Relaxed crystal structures

TmPtCuSi2 (I-4m2), relaxed in r2SCAN:
{"group": "I-4m2", "cell": {"a": 4.006, "c": 9.965}, "sites": [["Tm", "2a", 0, 0, 0], ["Pt", "2c", 0, 0.5, 0.25], ["Cu", "2d", 0, 0.5, 0.75], ["Si", "4e", 0, 0, 0.3842]]}

TmPtCuSi2 (P4/nmm), relaxed in r2SCAN:
{"group": "P4/nmm", "origin": 2, "cell": {"a": 3.967, "c": 10.274}, "sites": [["Tm", "2c", 0.25, 0.25, 0.7686], ["Cu", "2a", 0.75, 0.25, 0], ["Pt", "2c", 0.25, 0.25, 0.365], ["Si", "2c", 0.25, 0.25, 0.1311], ["Si", "2b", 0.75, 0.25, 0.5]]}

Ce2Pt3ZnSi4 (P-4m2), relaxed in r2SCAN:
{"group": "P-4m2", "cell": {"a": 4.239, "c": 9.932}, "sites": [["Ce", "2g", 0, 0.5, 0.254], ["Pt", "1a", 0, 0, 0], ["Pt", "2g", 0, 0.5, 0.6197], ["Zn", "1b", 0.5, 0.5, 0], ["Si", "1c", 0.5, 0.5, 0.5], ["Si", "1d", 0, 0, 0.5], ["Si", "2g", 0, 0.5, 0.8642]]}

Ni2Si3 (Pnma), relaxed in r2SCAN:
{"group": "Pnma", "cell": {"a": 15.406, "b": 2.93, "c": 5.717}, "sites": [["Ni", "4c", 0.3442, 0.25, 0.2831], ["Ni", "4c", 0.6706, 0.25, 0.0939], ["Si", "4c", 0.0456, 0.25, 0.6505], ["Si", "4c", 0.405, 0.25, 0.6637], ["Si", "4c", 0.7227, 0.25, 0.4665]]}

Ni2Si3 (Pnma), relaxed in r2SCAN:
{"group": "Pnma", "cell": {"a": 15.5, "b": 2.883, "c": 5.781}, "sites": [["Ni", "4c", 0.0005, 0.25, 0.1897], ["Ni", "4c", 0.334, 0.25, 0.2051], ["Si", "4c", 0.0681, 0.25, 0.5462], ["Si", "4c", 0.3889, 0.25, 0.5842], ["Si", "4c", 0.7701, 0.25, 0.6578]]}

Pd2Si3 (P63/mmc), relaxed in r2SCAN:
{"group": "P6_3/mmc", "cell": {"a": 3.851, "c": 12.252}, "sites": [["Pd", "4f", "1/3", "2/3", 0.1417], ["Si", "2b", 0, 0, 0.25], ["Si", "4f", "1/3", "2/3", 0.5564]]}
